Relaxed structures from a DFT study of HCN adsorbed on Al/Ni-terminated NiAl(110) precovered with 7.5 Al(CH3) per nm²

They can include metastable forms and reference structures, such as a clean host or a free molecule. Learned potentials proposed many of the starting structures, and made any amorphous part.

A slab (Al39C8H22NNi32), relaxed in rev-vdW-DF2 with the first 32 atoms held:
102
Lattice="9.9787 0 0 -3.3262 9.408 0 0 0 25" pbc="T T F"
Ni 0 0 6
Al 2.495 0 6
Ni 4.989 0 6
Al 7.484 0 6
Al -0.832 2.352 6
Ni 1.663 2.352 6
Al 4.158 2.352 6
Ni 6.652 2.352 6
Ni -1.663 4.704 6
Al 0.832 4.704 6
Ni 3.326 4.704 6
Al 5.821 4.704 6
Al -2.495 7.056 6
Ni 0 7.056 6
Al 2.495 7.056 6
Ni 4.989 7.056 6
Al 0.832 1.176 8.037
Ni 3.326 1.176 8.037
Al 5.821 1.176 8.037
Ni 8.316 1.176 8.037
Ni 0 3.528 8.037
Al 2.495 3.528 8.037
Ni 4.989 3.528 8.037
Al 7.484 3.528 8.037
Al -0.832 5.88 8.037
Ni 1.663 5.88 8.037
Al 4.158 5.88 8.037
Ni 6.653 5.88 8.037
Ni -1.663 8.232 8.037
Al 0.832 8.232 8.037
Ni 3.326 8.232 8.037
Al 5.821 8.232 8.037
Al 0.815 4.692 10.011
Ni 5.019 7.075 10.043
Al 2.489 0.017 10.094
Ni 4.975 0.009 10.052
Al 4.144 2.349 10.081
Ni 6.623 2.342 10.085
Al 9.121 2.324 10.059
Ni 1.661 2.392 10.134
Ni 3.299 4.685 10.101
Al 5.815 4.701 10.066
Ni 8.284 4.675 10.063
Al -2.477 7.063 10.067
Ni 0.042 7.085 10.079
Al 2.525 7.086 10.055
Al 4.156 9.397 10.1
Ni 6.651 9.398 10.073
Al -0.843 5.89 11.997
Al 4.216 5.907 11.981
Ni 1.578 5.952 11.973
Al 5.842 1.11 12.052
Al 0.804 1.192 12.056
Al 7.427 3.505 12.136
Ni -0.111 3.553 12.062
Al 5.849 8.214 12.104
Ni 3.319 1.203 12.22
Ni 8.307 1.162 12.231
Al 2.54 3.529 12.223
Ni 4.986 3.514 12.159
Ni 6.735 5.866 12.177
Ni -1.623 8.233 12.217
Al 0.839 8.276 12.165
Ni 3.303 8.123 12.319
C 0.571 4.716 13.471
N 1.945 4.77 13.584
Al -0.671 2.413 14.016
Al 5.572 4.884 14.019
Al 2.258 0.198 14.085
Al 4.446 2.192 14.062
Al 2.566 6.586 14.117
Al -2.359 6.971 14.067
Al 4.172 9.375 14.101
H 0.026 5.277 14.267
C -0.625 2.892 15.931
C 5.128 5.162 15.941
C 1.865 6.863 15.943
C 2 0.461 16.035
C 4.926 1.916 15.968
C -1.97 6.66 15.987
C 4.49 9.196 16.046
H 0.15 3.648 16.134
H 1.017 6.18 16.112
H 1.518 7.892 16.125
H 4.958 0.844 16.213
H 5.916 2.344 16.183
H 8.383 3.317 16.238
H 4.145 4.728 16.182
H -1.922 5.581 16.198
H 5.1 6.233 16.194
H 5.553 8.951 16.209
H 2.023 1.532 16.283
H -1.007 7.105 16.271
H 1.035 0.056 16.369
H 3.887 8.399 16.499
H 7.607 0.72 16.59
H -0.429 2.025 16.575
H 4.205 2.39 16.65
H 5.868 4.689 16.604
H 7.239 7.088 16.645
H -0.54 9.373 16.624
H 2.621 6.626 16.706

A slab (Al39C8H22NNi32), relaxed in rev-vdW-DF2 with the first 32 atoms held:
102
Lattice="9.9787 0 0 -3.3262 9.408 0 0 0 25" pbc="T T F"
Ni 0 0 6
Al 2.495 0 6
Ni 4.989 0 6
Al 7.484 0 6
Al -0.832 2.352 6
Ni 1.663 2.352 6
Al 4.158 2.352 6
Ni 6.652 2.352 6
Ni -1.663 4.704 6
Al 0.832 4.704 6
Ni 3.326 4.704 6
Al 5.821 4.704 6
Al -2.495 7.056 6
Ni 0 7.056 6
Al 2.495 7.056 6
Ni 4.989 7.056 6
Al 0.832 1.176 8.037
Ni 3.326 1.176 8.037
Al 5.821 1.176 8.037
Ni 8.316 1.176 8.037
Ni 0 3.528 8.037
Al 2.495 3.528 8.037
Ni 4.989 3.528 8.037
Al 7.484 3.528 8.037
Al -0.832 5.88 8.037
Ni 1.663 5.88 8.037
Al 4.158 5.88 8.037
Ni 6.653 5.88 8.037
Ni -1.663 8.232 8.037
Al 0.832 8.232 8.037
Ni 3.326 8.232 8.037
Al 5.821 8.232 8.037
Al 0.83 4.706 10.044
Ni 0.006 0.002 10.063
Ni 4.989 0.012 10.068
Al 7.478 0.004 10.081
Ni 1.653 2.338 10.067
Al 4.162 2.349 10.06
Ni 6.641 2.348 10.067
Al 9.135 2.34 10.085
Ni -1.654 4.707 10.082
Ni 3.337 4.719 10.067
Al 5.827 4.703 10.078
Ni 0.001 7.047 10.083
Ni 4.989 7.049 10.063
Al -2.496 7.056 10.063
Al 2.502 7.072 10.086
Al -0.829 9.403 10.078
Al 2.514 3.515 11.985
Al 5.798 8.248 12.028
Al 0.84 1.122 12.109
Al 5.786 1.202 12.102
Al 7.467 3.507 12.06
Al -0.847 5.89 12.099
Al 4.211 5.891 12.112
Al 0.844 8.257 12.062
Ni 3.305 1.217 12.206
Ni 8.297 1.172 12.238
Ni -0.075 3.439 12.181
Ni 4.944 3.535 12.205
Ni 6.691 5.885 12.184
Ni 1.722 5.982 12.185
Ni -1.658 8.191 12.184
Ni 3.325 8.252 12.239
N 1.486 4.243 13.351
C 0.393 5.011 13.499
Al 7.448 0.029 14.121
Al 9.161 2.275 14.096
Al 3.927 2.514 14.097
Al 5.986 4.593 14.054
Al 2.566 7.077 14.098
Al 7.237 7.228 14.056
Al -0.678 9.291 14.053
H 0.075 5.233 14.544
C -0.224 2.637 15.94
H 0.576 3.393 15.935
C 6.734 7.574 15.948
C 3.61 2.741 16.037
C 6.439 4.333 15.973
H 1.916 5.442 15.972
C 2.424 6.418 15.95
C -0.3 8.949 15.976
C 7.144 0.236 16.082
H 6.183 0.762 16.217
H 6.469 3.261 16.22
H 7.429 4.76 16.194
H 5.728 7.181 16.162
H -0.347 7.87 16.188
H 6.727 8.654 16.159
H 0.706 9.303 16.243
H 2.626 2.335 16.31
H 3.62 3.809 16.295
H 0.185 1.721 16.398
H 3.429 6.281 16.382
H 2.312 0.042 16.646
H 7.919 0.831 16.583
H -1.039 2.995 16.586
H 1.876 7.112 16.603
H 3.743 8.683 16.608
H 4.365 2.239 16.66
H 5.715 4.806 16.651
H 7.429 7.105 16.66

A slab (Al39C8H22NNi32), relaxed in rev-vdW-DF2 with the first 32 atoms held:
102
Lattice="9.9787 0 0 -3.3262 9.408 0 0 0 25" pbc="T T F"
Ni 0 0 6
Al 2.495 0 6
Ni 4.989 0 6
Al 7.484 0 6
Al -0.832 2.352 6
Ni 1.663 2.352 6
Al 4.158 2.352 6
Ni 6.652 2.352 6
Ni -1.663 4.704 6
Al 0.832 4.704 6
Ni 3.326 4.704 6
Al 5.821 4.704 6
Al -2.495 7.056 6
Ni 0 7.056 6
Al 2.495 7.056 6
Ni 4.989 7.056 6
Al 0.832 1.176 8.037
Ni 3.326 1.176 8.037
Al 5.821 1.176 8.037
Ni 8.316 1.176 8.037
Ni 0 3.528 8.037
Al 2.495 3.528 8.037
Ni 4.989 3.528 8.037
Al 7.484 3.528 8.037
Al -0.832 5.88 8.037
Ni 1.663 5.88 8.037
Al 4.158 5.88 8.037
Ni 6.653 5.88 8.037
Ni -1.663 8.232 8.037
Al 0.832 8.232 8.037
Ni 3.326 8.232 8.037
Al 5.821 8.232 8.037
Al 0.83 4.707 10.044
Ni 0.006 0.001 10.063
Ni 4.988 0.012 10.068
Al 7.478 0.004 10.08
Ni 1.653 2.338 10.067
Al 4.162 2.349 10.059
Ni 6.641 2.348 10.066
Al 9.135 2.339 10.084
Ni -1.653 4.707 10.081
Ni 3.338 4.719 10.067
Al 5.827 4.703 10.078
Ni 0.001 7.047 10.084
Ni 4.988 7.049 10.064
Al 2.502 7.072 10.088
Al 7.483 7.056 10.063
Al -0.829 9.403 10.078
Al 2.515 3.515 11.985
Al 5.797 8.248 12.029
Al 0.841 1.121 12.108
Al 5.785 1.202 12.101
Al 7.468 3.507 12.059
Al -0.846 5.89 12.099
Al 4.211 5.891 12.113
Al 0.844 8.257 12.064
Ni 3.305 1.216 12.205
Ni 8.298 1.173 12.236
Ni -0.073 3.439 12.179
Ni 4.944 3.535 12.204
Ni 6.691 5.883 12.184
Ni 1.723 5.984 12.189
Ni -1.659 8.191 12.182
Ni 3.325 8.253 12.238
N 1.488 4.244 13.351
C 0.392 5.009 13.5
Al 7.443 0.037 14.12
Al 9.167 2.273 14.095
Al 3.928 2.513 14.096
Al 5.987 4.59 14.053
Al 2.566 7.081 14.1
Al 7.239 7.225 14.055
Al -0.684 9.293 14.053
H 0.073 5.228 14.545
C -0.213 2.64 15.936
H 0.617 3.362 15.917
C 6.732 7.559 15.948
C 3.61 2.741 16.035
C 6.44 4.321 15.971
H 1.882 5.488 16.002
C 2.424 6.444 15.96
C -0.32 8.951 15.978
C 7.135 0.238 16.081
H 6.104 0.607 16.225
H 6.483 3.247 16.207
H 7.423 4.759 16.198
H 5.736 7.144 16.162
H -0.346 7.87 16.185
H 6.7 8.639 16.159
H 2.639 2.312 16.317
H 3.592 3.811 16.286
H 0.675 9.325 16.26
H 0.156 1.718 16.413
H 3.43 6.277 16.38
H 2.273 0.025 16.641
H 7.813 0.958 16.558
H -1.013 3.045 16.571
H 1.911 7.166 16.611
H 3.895 8.695 16.623
H 4.381 2.265 16.658
H 5.707 4.778 16.652
H 7.437 7.105 16.659

A slab (Al39C7H21Ni32), relaxed in rev-vdW-DF2 with the first 32 atoms held:
99
Lattice="9.9787 0 0 -3.3262 9.408 0 0 0 25" pbc="T T F"
Ni 0 0 6
Al 2.495 0 6
Ni 4.989 0 6
Al 7.484 0 6
Al -0.832 2.352 6
Ni 1.663 2.352 6
Al 4.158 2.352 6
Ni 6.652 2.352 6
Ni -1.663 4.704 6
Al 0.832 4.704 6
Ni 3.326 4.704 6
Al 5.821 4.704 6
Al -2.495 7.056 6
Ni 0 7.056 6
Al 2.495 7.056 6
Ni 4.989 7.056 6
Al 0.832 1.176 8.037
Ni 3.326 1.176 8.037
Al 5.821 1.176 8.037
Ni 8.316 1.176 8.037
Ni 0 3.528 8.037
Al 2.495 3.528 8.037
Ni 4.989 3.528 8.037
Al 7.484 3.528 8.037
Al -0.832 5.88 8.037
Ni 1.663 5.88 8.037
Al 4.158 5.88 8.037
Ni 6.653 5.88 8.037
Ni -1.663 8.232 8.037
Al 0.832 8.232 8.037
Ni 3.326 8.232 8.037
Al 5.821 8.232 8.037
Al 0.835 4.702 10.006
Ni 4.995 0.018 10.071
Al 7.482 0.002 10.095
Ni 1.665 2.332 10.058
Ni 6.638 2.34 10.071
Al 9.131 2.329 10.052
Al 4.151 2.357 10.091
Ni -1.665 4.714 10.063
Ni 3.346 4.709 10.058
Al 5.826 4.703 10.086
Al -2.491 7.053 10.088
Ni -0.01 7.055 10.064
Al 2.511 7.079 10.052
Ni 4.992 7.053 10.07
Ni -3.323 9.406 10.07
Al -0.829 9.404 10.086
Ni 0.013 3.54 11.965
Al 7.502 3.52 12.044
Ni 1.656 5.864 11.966
Al 0.845 8.218 12.045
Al 5.792 8.252 12.05
Al 0.853 1.16 12.108
Al 5.813 1.182 12.114
Al 2.43 3.574 12.088
Al 4.18 5.865 12.11
Ni 3.312 1.202 12.2
Ni 8.349 1.213 12.23
Ni 4.961 3.533 12.2
Al -0.778 5.842 12.184
Ni 6.694 5.881 12.19
Ni -1.651 8.192 12.191
Ni 3.303 8.188 12.23
Al -0.695 2.556 13.97
Al 2.347 6.862 13.971
Al 7.472 0.009 14.068
Al 3.992 2.469 14.071
Al 6.013 4.577 14.051
Al 7.27 7.207 14.063
Al -0.65 9.27 14.052
C -0.262 2.757 15.882
C 2.298 6.396 15.885
C 7.222 0.186 16.025
C 3.579 2.764 15.985
H 0.391 3.632 16.029
C 6.419 4.319 15.979
H 1.675 5.502 16.04
C 6.783 7.546 15.958
C -0.28 8.975 15.981
H 6.319 0.794 16.21
H 0.28 1.869 16.248
H 2.576 2.382 16.221
H 6.433 3.248 16.23
H 3.592 3.838 16.215
H 7.406 4.739 16.222
H 3.313 6.164 16.248
H 5.773 7.167 16.173
H -0.337 7.904 16.223
H 6.791 8.625 16.173
H 0.729 9.329 16.239
H 8.065 0.69 16.516
H 8.826 2.886 16.513
H 1.899 7.205 16.512
H 3.747 8.625 16.521
H 2.334 0.094 16.633
H 5.681 4.804 16.635
H 4.292 2.27 16.663
H 7.475 7.063 16.664
